Relaxed structures from a DFT study of Hf on Mo's site beside an adatom of H in free-standing monolayer 2H-MoS2

They can include metastable forms and reference structures, such as a clean host or a free molecule. Learned potentials proposed many of the starting structures, and made any amorphous part.

A slab (HHfMo35S72, charge +1, net moment 2 μB), relaxed in r2SCAN+rVV10:
109
Lattice="19.0338 0 0 -9.5169 16.4837 0 0 0 19" pbc="T T F"
S 3.192 1.831 7.739
S 6.355 1.831 7.719
S 9.519 1.832 7.706
S 12.688 1.832 7.706
S 15.865 1.828 7.723
S -0.001 1.926 7.691
S -1.59 4.623 7.709
S 1.603 4.603 7.717
S 4.768 4.582 7.713
S 7.939 4.576 7.706
S 11.105 4.576 7.706
S 14.274 4.583 7.706
S -3.174 7.337 7.709
S 0.002 7.341 7.707
S 3.176 7.333 7.704
S 6.348 7.321 7.705
S 9.522 7.321 7.708
S 12.693 7.322 7.708
S -4.752 10.068 7.717
S -1.587 10.077 7.711
S 1.58 10.073 7.705
S 4.751 10.062 7.703
S 7.936 10.06 7.71
S 11.107 10.062 7.72
S -6.321 12.792 7.736
S -3.174 12.821 7.727
S -0.007 12.819 7.709
S 3.158 12.809 7.703
S 6.315 12.782 7.702
S 9.527 12.813 7.739
S -7.83 15.5 7.74
S 7.853 15.515 7.696
S -4.736 15.573 7.739
S -1.579 15.564 7.712
S 1.572 15.562 7.703
S 4.713 15.552 7.699
Hf 0.031 0.004 9.251
Mo 3.232 0.027 9.317
Mo 6.376 0 9.282
Mo 9.52 0 9.266
Mo 7.941 2.75 9.268
Mo 11.105 2.745 9.263
Mo -1.594 2.815 9.269
Mo 1.619 2.78 9.281
Mo 4.777 2.76 9.282
Mo 14.277 2.75 9.264
Mo -3.181 5.51 9.267
Mo 0.006 5.52 9.269
Mo 3.185 5.515 9.268
Mo 6.356 5.495 9.265
Mo 9.522 5.492 9.263
Mo 12.69 5.492 9.264
Mo -4.757 8.24 9.27
Mo -1.585 8.249 9.268
Mo 1.59 8.248 9.265
Mo 4.76 8.24 9.262
Mo 7.93 8.231 9.264
Mo 11.109 8.228 9.27
Mo -3.166 10.984 9.277
Mo -0.001 10.99 9.267
Mo 3.164 10.981 9.262
Mo 6.337 10.964 9.264
Mo 9.516 10.975 9.278
Mo 12.699 10.962 9.284
Mo -4.747 13.734 9.295
Mo -1.581 13.735 9.275
Mo 1.58 13.731 9.264
Mo 4.74 13.721 9.262
Mo 7.878 13.68 9.269
Mo 11.141 13.659 9.311
Mo 3.15 16.48 9.262
Mo 6.276 16.455 9.263
S 6.368 1.841 10.833
S 9.525 1.834 10.823
S 12.688 1.831 10.819
S 15.86 1.827 10.807
S -1.593 4.625 10.827
S 1.604 4.616 10.828
S 4.773 4.598 10.828
S 7.941 4.58 10.824
S 11.105 4.575 10.82
S 14.272 4.581 10.823
S -3.172 7.334 10.826
S 0.004 7.344 10.827
S 3.178 7.338 10.825
S 6.346 7.322 10.822
S 9.518 7.317 10.822
S 12.692 7.316 10.826
S 11.101 10.048 10.834
S -4.744 10.055 10.836
S -1.579 10.073 10.83
S 1.584 10.073 10.824
S 4.749 10.062 10.821
S 7.924 10.052 10.825
S -3.156 12.813 10.839
S 0.003 12.817 10.827
S 3.16 12.809 10.821
S 6.307 12.78 10.827
S 9.497 12.793 10.835
S 7.841 15.505 10.836
S -1.562 15.565 10.835
S 1.577 15.562 10.823
S 4.711 15.552 10.823
S 0.001 1.938 10.853
S 3.203 1.868 10.85
S -6.304 12.761 10.858
S -4.694 15.574 10.855
S -7.716 15.447 11.012
H -8.916 16.107 11.309

A slab (HHfMo35S72, charge +1, net moment 2 μB), relaxed in HSE06:
109
Lattice="18.902 0 0 -9.451 16.3696 0 0 0 19" pbc="T T F"
S 3.153 1.819 7.346
S 6.311 1.82 7.327
S 9.448 1.819 7.33
S 12.585 1.821 7.338
S 0.002 1.953 7.3
S 7.875 4.547 7.329
S 11.018 4.547 7.331
S -1.593 4.61 7.313
S 1.59 4.612 7.31
S 4.733 4.551 7.327
S 14.161 4.554 7.329
S -3.158 7.291 7.324
S -0.001 7.299 7.323
S 3.155 7.291 7.324
S 6.302 7.273 7.329
S 9.447 7.269 7.329
S 12.595 7.274 7.327
S -4.718 9.994 7.324
S -1.572 10.007 7.325
S 1.574 10.008 7.327
S 4.716 9.992 7.33
S 7.869 9.989 7.339
S 11.028 9.988 7.333
S -6.279 12.697 7.333
S -3.134 12.719 7.326
S 0.002 12.728 7.328
S 3.14 12.723 7.338
S 6.279 12.691 7.341
S 9.453 12.701 7.343
S -7.749 15.401 7.289
S -4.662 15.437 7.319
S 4.658 15.444 7.332
S -1.56 15.455 7.329
S 1.56 15.457 7.336
S 15.738 1.826 7.351
S 7.766 15.411 7.379
Hf 0.064 0.003 8.852
Mo 6.326 -0.001 8.879
Mo 9.448 0.001 8.883
Mo 12.569 -0.001 8.894
Mo 4.735 2.73 8.875
Mo 7.877 2.728 8.879
Mo 11.014 2.73 8.883
Mo 14.158 2.741 8.884
Mo -1.595 2.83 8.872
Mo 1.597 2.835 8.871
Mo -0.002 5.486 8.873
Mo 3.16 5.48 8.875
Mo 6.301 5.458 8.878
Mo 9.447 5.455 8.879
Mo 12.593 5.461 8.878
Mo 15.736 5.479 8.875
Mo -1.578 8.195 8.875
Mo 1.576 8.195 8.876
Mo 4.725 8.182 8.88
Mo 7.874 8.173 8.882
Mo 11.023 8.174 8.879
Mo 14.173 8.185 8.876
Mo -6.285 10.888 8.88
Mo -3.144 10.905 8.877
Mo 0 10.912 8.879
Mo 3.144 10.904 8.883
Mo 6.28 10.883 8.89
Mo 9.453 10.889 8.887
Mo 7.854 13.542 8.904
Mo -4.7 13.625 8.878
Mo -1.566 13.634 8.88
Mo 1.565 13.636 8.885
Mo 4.705 13.628 8.892
Mo 11.046 13.588 8.883
Mo -6.205 16.328 8.877
Mo 6.17 16.357 8.897
S 3.149 1.821 10.402
S 6.307 1.821 10.428
S 9.443 1.821 10.433
S 12.581 1.831 10.437
S 15.742 1.845 10.416
S 0.001 1.947 10.433
S 4.73 4.55 10.424
S 7.874 4.548 10.427
S -1.59 4.608 10.434
S 1.588 4.609 10.434
S 11.018 4.551 10.429
S 14.163 4.562 10.429
S -3.156 7.291 10.427
S -0.002 7.296 10.425
S 3.152 7.287 10.429
S 6.299 7.269 10.43
S 9.449 7.267 10.43
S 12.598 7.274 10.428
S -4.716 9.993 10.431
S -1.573 10.004 10.428
S 1.57 10.002 10.431
S 4.709 9.983 10.438
S 7.871 9.98 10.434
S 11.035 9.982 10.43
S -6.275 12.697 10.427
S -3.135 12.718 10.43
S -0.003 12.724 10.434
S 3.132 12.717 10.436
S 6.265 12.677 10.449
S 9.472 12.689 10.438
S -4.665 15.438 10.436
S 7.78 15.404 10.385
S -1.565 15.454 10.432
S 1.549 15.455 10.439
S -7.758 15.408 10.457
S 4.648 15.439 10.459
H 7.56 15.304 11.711

A slab (HHfMo35S72, charge +1), relaxed in HSE06:
109
Lattice="18.902 0 0 -9.451 16.3696 0 0 0 19" pbc="T T F"
S 3.17 1.829 7.335
S 6.311 1.82 7.334
S 9.446 1.82 7.335
S 12.585 1.822 7.344
S -0.006 1.96 7.298
S 7.876 4.547 7.333
S 11.018 4.546 7.335
S -1.59 4.61 7.329
S 1.594 4.59 7.332
S 4.732 4.555 7.334
S 14.162 4.556 7.333
S -3.155 7.29 7.331
S 0.002 7.295 7.331
S 3.152 7.288 7.331
S 6.299 7.27 7.335
S 9.446 7.268 7.335
S 12.597 7.272 7.332
S -4.715 9.992 7.331
S -1.57 10.006 7.331
S 1.573 10.005 7.335
S 4.713 9.987 7.339
S 7.871 9.987 7.344
S 11.027 9.986 7.334
S -6.254 12.687 7.329
S -3.132 12.723 7.331
S 0.001 12.729 7.335
S 3.134 12.722 7.345
S 6.254 12.677 7.337
S -7.756 15.384 7.298
S 4.655 15.447 7.337
S -4.679 15.454 7.332
S -1.563 15.455 7.331
S 1.555 15.457 7.339
S 15.737 1.828 7.356
S 9.452 12.714 7.356
S 7.778 15.404 7.414
Mo 3.212 0.005 8.88
Mo 9.444 0 8.887
Hf 0.09 0.052 8.862
Mo 4.737 2.734 8.882
Mo 7.877 2.731 8.884
Mo 11.013 2.73 8.887
Mo 14.16 2.744 8.89
Mo -1.591 2.821 8.881
Mo 1.611 2.779 8.88
Mo 0.001 5.487 8.882
Mo 3.162 5.482 8.883
Mo 6.304 5.456 8.884
Mo 9.447 5.454 8.884
Mo 12.592 5.46 8.883
Mo 15.733 5.48 8.883
Mo -1.575 8.194 8.883
Mo 1.576 8.193 8.885
Mo 4.723 8.178 8.887
Mo 7.872 8.172 8.888
Mo 11.025 8.174 8.883
Mo 14.174 8.183 8.882
Mo -3.142 10.908 8.883
Mo 0 10.913 8.885
Mo 3.141 10.903 8.891
Mo 6.28 10.88 8.898
Mo 9.457 10.89 8.89
Mo 12.613 10.885 8.883
Mo 7.804 13.523 8.904
Mo -7.803 13.581 8.882
Mo -4.698 13.626 8.882
Mo -1.568 13.638 8.885
Mo 1.562 13.638 8.891
Mo 4.701 13.627 8.898
Mo -3.122 16.366 8.883
Mo 3.112 16.367 8.897
Mo 6.162 16.366 8.904
S 3.168 1.829 10.426
S 6.309 1.82 10.431
S 9.442 1.822 10.436
S 12.58 1.831 10.439
S 15.736 1.848 10.426
S 7.875 4.546 10.434
S 11.017 4.55 10.434
S -1.589 4.609 10.436
S 1.593 4.587 10.43
S 4.731 4.553 10.431
S 14.161 4.564 10.436
S -3.155 7.29 10.434
S 0 7.293 10.435
S 3.15 7.284 10.439
S 6.299 7.266 10.437
S 9.449 7.266 10.434
S 12.598 7.273 10.433
S -4.715 9.991 10.434
S -1.573 10.005 10.435
S 1.568 10.002 10.439
S 4.707 9.978 10.444
S 7.876 9.979 10.439
S 11.033 9.982 10.436
S -6.254 12.689 10.436
S -3.134 12.723 10.435
S -0.005 12.726 10.439
S 3.126 12.718 10.442
S 9.468 12.704 10.426
S 7.78 15.405 10.372
S -4.682 15.455 10.431
S -1.568 15.455 10.439
S 1.544 15.456 10.444
S -0.005 1.952 10.458
S 6.244 12.667 10.465
S -7.763 15.389 10.458
S 4.642 15.443 10.465
H 7.595 15.298 11.702

A slab (HHfMo35S72, charge +1, net moment 2 μB), relaxed in HSE06:
109
Lattice="18.902 0 0 -9.451 16.3696 0 0 0 19" pbc="T T F"
S 3.17 1.825 7.746
S 6.311 1.821 7.724
S 9.452 1.821 7.712
S 12.597 1.823 7.711
S 15.755 1.821 7.732
S -0.005 1.931 7.689
S 7.882 4.548 7.712
S 11.027 4.548 7.712
S -1.582 4.601 7.711
S 1.592 4.574 7.724
S 4.735 4.553 7.72
S 14.173 4.554 7.712
S -3.153 7.289 7.717
S 0.001 7.292 7.715
S 3.152 7.284 7.711
S 6.303 7.272 7.711
S 9.454 7.271 7.715
S 12.603 7.274 7.715
S -4.719 9.998 7.725
S -1.578 10.01 7.718
S 1.567 10.005 7.711
S 4.715 9.991 7.709
S 7.879 9.99 7.715
S 11.03 9.993 7.726
S -6.27 12.699 7.74
S -3.152 12.735 7.735
S -0.009 12.731 7.715
S 3.131 12.722 7.709
S 6.261 12.69 7.701
S 9.459 12.725 7.749
S -7.767 15.384 7.743
S 4.673 15.444 7.698
S 7.785 15.401 7.699
S -4.705 15.468 7.746
S -1.57 15.458 7.718
S 1.559 15.457 7.708
Hf 0.035 0.02 9.246
Mo 3.21 0.032 9.317
Mo 6.33 0.003 9.279
Mo 9.452 0.002 9.263
Mo 4.745 2.742 9.279
Mo 7.886 2.734 9.265
Mo 11.025 2.729 9.26
Mo 14.173 2.735 9.261
Mo -1.584 2.816 9.269
Mo 1.614 2.768 9.281
Mo -3.161 5.475 9.266
Mo 0.003 5.482 9.269
Mo 3.162 5.48 9.267
Mo 6.311 5.46 9.263
Mo 9.454 5.455 9.262
Mo 12.601 5.457 9.263
Mo -4.726 8.182 9.269
Mo -1.575 8.195 9.267
Mo 1.577 8.194 9.264
Mo 4.725 8.182 9.261
Mo 7.875 8.177 9.263
Mo 11.029 8.174 9.268
Mo -3.146 10.91 9.276
Mo -0.002 10.915 9.266
Mo 3.141 10.907 9.26
Mo 6.289 10.89 9.261
Mo 9.448 10.896 9.275
Mo 12.612 10.887 9.284
Mo -7.821 13.557 9.31
Mo -4.714 13.64 9.295
Mo -1.57 13.643 9.273
Mo 1.565 13.639 9.261
Mo 4.704 13.627 9.258
Mo 7.804 13.576 9.264
Mo 6.214 16.339 9.259
Mo 3.128 16.367 9.258
S 6.326 1.83 10.823
S 9.457 1.822 10.813
S 12.596 1.821 10.808
S 15.749 1.817 10.793
S 3.182 1.864 10.84
S 11.026 4.545 10.81
S -1.585 4.603 10.824
S 1.593 4.587 10.82
S 4.74 4.568 10.818
S 7.884 4.551 10.813
S 14.17 4.551 10.814
S -3.151 7.285 10.818
S 0.004 7.295 10.817
S 3.154 7.29 10.817
S 6.302 7.273 10.812
S 9.45 7.266 10.813
S 12.602 7.267 10.817
S -4.712 9.984 10.827
S -1.569 10.006 10.821
S 1.573 10.006 10.814
S 4.714 9.992 10.811
S 7.867 9.984 10.816
S 11.023 9.979 10.825
S -3.132 12.727 10.831
S 0.002 12.731 10.818
S 3.134 12.723 10.809
S 6.254 12.689 10.82
S 9.427 12.708 10.818
S 4.671 15.444 10.817
S 7.772 15.394 10.824
S -4.66 15.471 10.846
S -1.552 15.461 10.824
S 1.565 15.458 10.812
S -0.004 1.936 10.851
S -6.253 12.668 10.855
S -7.645 15.337 11.008
H -8.859 15.948 11.311

A slab (HHfMo35S72, charge +1), relaxed in HSE06:
109
Lattice="18.902 0 0 -9.451 16.3696 0 0 0 19" pbc="T T F"
S 3.156 1.816 7.346
S 6.311 1.821 7.33
S 9.448 1.82 7.333
S 12.584 1.821 7.341
S 0.003 1.955 7.303
S 7.876 4.547 7.331
S 11.018 4.547 7.333
S -1.594 4.612 7.317
S 1.591 4.616 7.314
S 4.733 4.552 7.328
S 14.161 4.555 7.33
S -3.158 7.292 7.325
S 0 7.302 7.324
S 3.156 7.293 7.326
S 6.301 7.272 7.331
S 9.447 7.269 7.331
S 12.596 7.274 7.329
S -4.717 9.994 7.326
S -1.571 10.007 7.327
S 1.574 10.008 7.33
S 4.716 9.992 7.333
S 7.869 9.988 7.341
S 11.028 9.987 7.334
S -6.275 12.694 7.333
S -3.133 12.719 7.328
S 0.003 12.729 7.332
S 3.139 12.723 7.341
S 6.276 12.688 7.342
S 9.453 12.7 7.344
S -7.744 15.397 7.29
S -4.658 15.436 7.322
S 4.655 15.444 7.337
S -1.559 15.455 7.331
S 1.559 15.457 7.338
S 15.734 1.824 7.35
S 7.762 15.406 7.384
Hf -9.386 16.368 8.845
Mo 6.328 -0.001 8.881
Mo 9.447 0.002 8.886
Mo 12.566 0 8.897
Mo 4.733 2.731 8.877
Mo 7.877 2.729 8.882
Mo 11.014 2.731 8.886
Mo 14.159 2.742 8.886
Mo -1.594 2.825 8.871
Mo 1.594 2.832 8.87
Mo -0.001 5.491 8.874
Mo 3.163 5.482 8.876
Mo 6.301 5.457 8.88
Mo 9.447 5.455 8.881
Mo 12.593 5.46 8.88
Mo 15.734 5.482 8.877
Mo -1.578 8.196 8.877
Mo 1.576 8.195 8.879
Mo 4.725 8.182 8.882
Mo 7.874 8.172 8.884
Mo 11.023 8.173 8.881
Mo 14.174 8.185 8.878
Mo -6.284 10.887 8.881
Mo -3.144 10.905 8.879
Mo 0 10.913 8.882
Mo 3.144 10.904 8.887
Mo 6.279 10.882 8.893
Mo 9.454 10.889 8.888
Mo 7.851 13.539 8.904
Mo -4.699 13.623 8.88
Mo -1.566 13.634 8.883
Mo 1.565 13.637 8.889
Mo 4.704 13.627 8.895
Mo 11.05 13.585 8.882
Mo -6.202 16.33 8.876
Mo 6.168 16.36 8.898
S 3.15 1.817 10.403
S 6.306 1.822 10.43
S 9.443 1.822 10.436
S 12.582 1.832 10.438
S 15.739 1.844 10.418
S 0.002 1.944 10.426
S 7.874 4.548 10.43
S -1.59 4.608 10.43
S 1.588 4.61 10.433
S 4.73 4.551 10.427
S 11.018 4.552 10.432
S 14.163 4.563 10.431
S -3.156 7.291 10.429
S -0.002 7.297 10.428
S 3.152 7.288 10.431
S 6.3 7.268 10.432
S 9.45 7.267 10.433
S 12.598 7.274 10.43
S -4.716 9.992 10.433
S -1.573 10.004 10.431
S 1.57 10.003 10.434
S 4.709 9.983 10.441
S 7.872 9.979 10.436
S 11.035 9.982 10.431
S -6.273 12.695 10.428
S -3.135 12.717 10.432
S -0.003 12.725 10.437
S 3.132 12.716 10.44
S 9.473 12.69 10.437
S -4.664 15.437 10.436
S 7.778 15.401 10.382
S -1.564 15.454 10.435
S 1.548 15.455 10.442
S 6.264 12.675 10.451
S -7.759 15.405 10.453
S 4.646 15.44 10.46
H 7.57 15.308 11.71

A slab (HHfMo35S72, net moment 1 μB), relaxed in HSE06:
109
Lattice="18.902 0 0 -9.451 16.3696 0 0 0 19" pbc="T T F"
S 3.146 1.816 7.348
S 6.306 1.82 7.328
S 9.45 1.819 7.332
S 12.589 1.818 7.341
S 15.73 1.829 7.346
S 0.009 1.947 7.294
S 7.875 4.547 7.332
S 11.021 4.547 7.333
S -1.592 4.584 7.329
S 1.585 4.613 7.317
S 4.73 4.551 7.328
S 14.166 4.554 7.335
S -3.154 7.288 7.325
S -0.003 7.296 7.325
S 3.154 7.292 7.328
S 6.301 7.273 7.332
S 9.448 7.27 7.333
S 12.598 7.273 7.331
S -4.717 9.994 7.325
S -1.571 10.006 7.326
S 1.574 10.008 7.328
S 4.717 9.996 7.333
S 7.869 9.992 7.341
S 11.027 9.99 7.335
S -6.277 12.698 7.329
S -3.133 12.718 7.325
S 0.003 12.728 7.328
S 3.142 12.727 7.337
S 6.276 12.696 7.34
S 9.449 12.707 7.347
S -7.76 15.403 7.294
S -4.663 15.435 7.317
S 7.777 15.403 7.349
S -1.559 15.454 7.328
S 1.564 15.456 7.333
S 4.683 15.456 7.34
Hf 0.023 0.012 8.847
Mo 9.45 -0.001 8.881
Mo 15.659 0.018 8.9
Mo 4.73 2.731 8.875
Mo 7.875 2.727 8.879
Mo 11.016 2.731 8.884
Mo 14.161 2.74 8.888
Mo 1.582 2.83 8.872
Mo 17.295 2.777 8.88
Mo -3.161 5.482 8.879
Mo -0.002 5.488 8.876
Mo 3.16 5.48 8.876
Mo 6.3 5.456 8.879
Mo 9.448 5.454 8.881
Mo 12.593 5.459 8.881
Mo -4.724 8.185 8.878
Mo -1.578 8.194 8.876
Mo 1.574 8.196 8.878
Mo 4.724 8.184 8.881
Mo 7.874 8.174 8.884
Mo 11.025 8.176 8.881
Mo -6.284 10.891 8.879
Mo -3.143 10.906 8.876
Mo 0.001 10.913 8.878
Mo 3.143 10.907 8.883
Mo 6.281 10.888 8.891
Mo 9.453 10.893 8.888
Mo -4.699 13.623 8.876
Mo -1.566 13.634 8.878
Mo 1.567 13.638 8.883
Mo 4.707 13.631 8.89
Mo 7.845 13.551 8.9
Mo 11.053 13.589 8.88
Mo -6.209 16.324 8.872
Mo -3.125 16.366 8.876
Mo 3.119 16.364 8.891
S 3.143 1.814 10.398
S 6.303 1.819 10.425
S 9.445 1.819 10.43
S 12.583 1.825 10.435
S 15.734 1.85 10.432
S 0.01 1.938 10.442
S 4.727 4.548 10.425
S 7.873 4.545 10.427
S 11.02 4.55 10.431
S -1.589 4.587 10.426
S 1.584 4.609 10.433
S 14.167 4.563 10.43
S -3.153 7.289 10.43
S -0.004 7.295 10.428
S 3.15 7.288 10.429
S 6.298 7.269 10.43
S 9.45 7.268 10.431
S 12.601 7.275 10.428
S -4.714 9.994 10.43
S -1.572 10.005 10.428
S 1.569 10.005 10.431
S 4.709 9.988 10.437
S 7.872 9.984 10.435
S 11.036 9.987 10.43
S -6.273 12.7 10.427
S -3.135 12.718 10.428
S -0.002 12.726 10.431
S 3.135 12.722 10.434
S 6.263 12.685 10.448
S 9.469 12.7 10.432
S -7.767 15.408 10.442
S -4.667 15.437 10.433
S 7.785 15.407 10.401
S -1.564 15.453 10.429
S 1.553 15.453 10.437
S 4.667 15.451 10.448
H 7.498 15.242 11.706

A slab (HHfMo35S72, net moment 1 μB), relaxed in HSE06:
109
Lattice="18.902 0 0 -9.451 16.3696 0 0 0 19" pbc="T T F"
S 3.168 1.821 7.749
S 6.311 1.818 7.732
S 9.453 1.818 7.721
S 12.599 1.818 7.718
S 15.762 1.813 7.741
S -0.003 1.923 7.698
S 7.881 4.547 7.72
S 11.028 4.546 7.719
S 14.175 4.549 7.718
S -1.581 4.603 7.71
S 1.593 4.576 7.723
S 4.734 4.551 7.725
S -3.153 7.291 7.719
S 0.001 7.294 7.717
S 3.152 7.287 7.715
S 6.303 7.274 7.719
S 9.454 7.271 7.72
S 12.602 7.274 7.721
S -4.721 10.003 7.727
S -1.58 10.012 7.723
S 1.568 10.007 7.718
S 4.717 9.996 7.716
S 7.877 9.994 7.726
S 11.031 9.995 7.732
S -3.158 12.736 7.74
S -0.01 12.731 7.723
S 3.135 12.721 7.718
S 6.284 12.702 7.724
S 9.458 12.715 7.749
S -7.768 15.398 7.723
S 4.674 15.437 7.711
S 7.784 15.41 7.699
S -1.572 15.457 7.727
S 1.56 15.455 7.719
S -6.296 12.714 7.752
S -4.708 15.464 7.751
Mo 3.206 0.025 9.316
Mo 6.326 0.001 9.286
Mo 9.451 -0.001 9.272
Mo 4.743 2.738 9.283
Mo 7.885 2.732 9.272
Mo 11.028 2.727 9.267
Mo 14.175 2.729 9.267
Mo -1.578 2.82 9.268
Mo 1.613 2.771 9.279
Mo -3.158 5.476 9.267
Mo 0.004 5.483 9.268
Mo 3.16 5.481 9.27
Mo 6.308 5.46 9.269
Mo 9.455 5.454 9.268
Mo 12.603 5.456 9.267
Mo -4.725 8.185 9.272
Mo -1.575 8.196 9.269
Mo 1.577 8.194 9.267
Mo 4.724 8.185 9.267
Mo 7.877 8.176 9.269
Mo 11.028 8.174 9.273
Mo -6.289 10.89 9.287
Mo -3.149 10.912 9.28
Mo -0.003 10.915 9.271
Mo 3.143 10.907 9.267
Mo 6.285 10.892 9.27
Mo 9.451 10.892 9.284
Mo -4.721 13.638 9.299
Mo -1.574 13.64 9.28
Mo 1.565 13.636 9.27
Mo 4.704 13.625 9.269
Mo 7.858 13.587 9.28
Mo 11.031 13.581 9.317
Hf -9.416 16.35 9.251
Mo 6.22 16.326 9.268
Mo 3.129 16.366 9.268
S 6.322 1.829 10.828
S 9.458 1.821 10.819
S 12.6 1.819 10.815
S 15.76 1.814 10.793
S 0 1.935 10.842
S 3.175 1.858 10.839
S 11.029 4.545 10.815
S 14.175 4.548 10.815
S -1.582 4.603 10.825
S 1.591 4.587 10.821
S 4.736 4.566 10.82
S 7.883 4.551 10.818
S -3.151 7.286 10.819
S 0.003 7.294 10.818
S 3.153 7.29 10.819
S 6.301 7.275 10.816
S 9.451 7.267 10.818
S 12.603 7.268 10.819
S -4.714 9.988 10.83
S -1.572 10.005 10.824
S 1.572 10.005 10.818
S 4.714 9.994 10.82
S 7.865 9.984 10.821
S 11.028 9.98 10.829
S -6.277 12.68 10.849
S -3.141 12.726 10.835
S 0 12.728 10.824
S 3.135 12.72 10.819
S 6.274 12.698 10.822
S 9.429 12.691 10.84
S 4.673 15.438 10.825
S 7.776 15.402 10.842
S -4.668 15.466 10.849
S -1.557 15.458 10.83
S 1.565 15.455 10.819
S -7.664 15.339 11.011
H -8.846 16.027 11.302

A slab (HHfMo35S72, charge +2, net moment 1 μB), relaxed in HSE06:
109
Lattice="18.902 0 0 -9.451 16.3696 0 0 0 19" pbc="T T F"
S 3.16 1.819 7.335
S 6.312 1.823 7.32
S 9.448 1.821 7.321
S 12.582 1.823 7.332
S 15.731 1.827 7.343
S 0.004 1.962 7.292
S 7.876 4.546 7.321
S 11.016 4.546 7.322
S -1.595 4.61 7.313
S 1.592 4.615 7.308
S 4.735 4.555 7.319
S 14.159 4.556 7.321
S -3.158 7.29 7.317
S 0 7.3 7.318
S 3.155 7.291 7.32
S 6.3 7.271 7.321
S 9.446 7.267 7.322
S 12.595 7.271 7.317
S -4.716 9.989 7.317
S -1.57 10.006 7.318
S 1.574 10.008 7.322
S 4.716 9.99 7.328
S 7.87 9.984 7.331
S 11.024 9.982 7.321
S -6.254 12.681 7.309
S -3.13 12.719 7.319
S 0.003 12.729 7.322
S 3.136 12.723 7.335
S 6.256 12.677 7.328
S 9.453 12.711 7.344
S -7.745 15.386 7.288
S -4.656 15.44 7.307
S 4.655 15.448 7.33
S -1.558 15.456 7.32
S 1.557 15.458 7.329
S 7.769 15.396 7.399
Hf 0.073 0.031 8.841
Mo 9.446 0.004 8.877
Mo 12.563 0.001 8.89
Mo 15.612 0 8.897
Mo 4.734 2.735 8.869
Mo 7.879 2.729 8.872
Mo 11.012 2.731 8.877
Mo 14.157 2.744 8.879
Mo -1.599 2.824 8.868
Mo 1.597 2.833 8.866
Mo -0.001 5.488 8.869
Mo 3.165 5.479 8.87
Mo 6.302 5.458 8.872
Mo 9.446 5.454 8.872
Mo 12.59 5.461 8.872
Mo 15.731 5.48 8.871
Mo -1.578 8.195 8.87
Mo 1.576 8.196 8.873
Mo 4.726 8.179 8.876
Mo 7.871 8.17 8.877
Mo 11.026 8.172 8.871
Mo 14.171 8.182 8.87
Mo -3.143 10.904 8.87
Mo 0 10.913 8.874
Mo 3.142 10.903 8.881
Mo 6.284 10.881 8.889
Mo 9.454 10.887 8.879
Mo 12.612 10.885 8.87
Mo 7.805 13.519 8.898
Mo -7.799 13.566 8.868
Mo -4.701 13.624 8.869
Mo -1.565 13.637 8.873
Mo 1.563 13.639 8.881
Mo 4.704 13.628 8.891
Mo -6.193 16.337 8.866
Mo -3.122 16.368 8.87
S 3.157 1.817 10.398
S 6.308 1.823 10.42
S 9.443 1.823 10.429
S 12.577 1.834 10.432
S 15.732 1.85 10.417
S 0.004 1.951 10.431
S 7.875 4.546 10.423
S -1.592 4.609 10.425
S 1.59 4.61 10.428
S 4.733 4.552 10.422
S 11.016 4.551 10.424
S 14.159 4.565 10.425
S -3.158 7.291 10.422
S -0.002 7.298 10.423
S 3.152 7.286 10.426
S 6.3 7.266 10.428
S 9.45 7.265 10.424
S 12.597 7.272 10.424
S -4.716 9.989 10.423
S -1.574 10.004 10.425
S 1.568 10.003 10.43
S 4.709 9.979 10.435
S 7.877 9.975 10.432
S 11.032 9.978 10.424
S -6.254 12.684 10.429
S -3.134 12.718 10.422
S -0.004 12.726 10.429
S 3.127 12.717 10.433
S 9.474 12.7 10.417
S -7.754 15.392 10.435
S -4.661 15.44 10.43
S 7.775 15.399 10.373
S -1.564 15.455 10.427
S 1.544 15.457 10.436
S 6.245 12.665 10.458
S 4.64 15.445 10.456
H 7.618 15.31 11.712
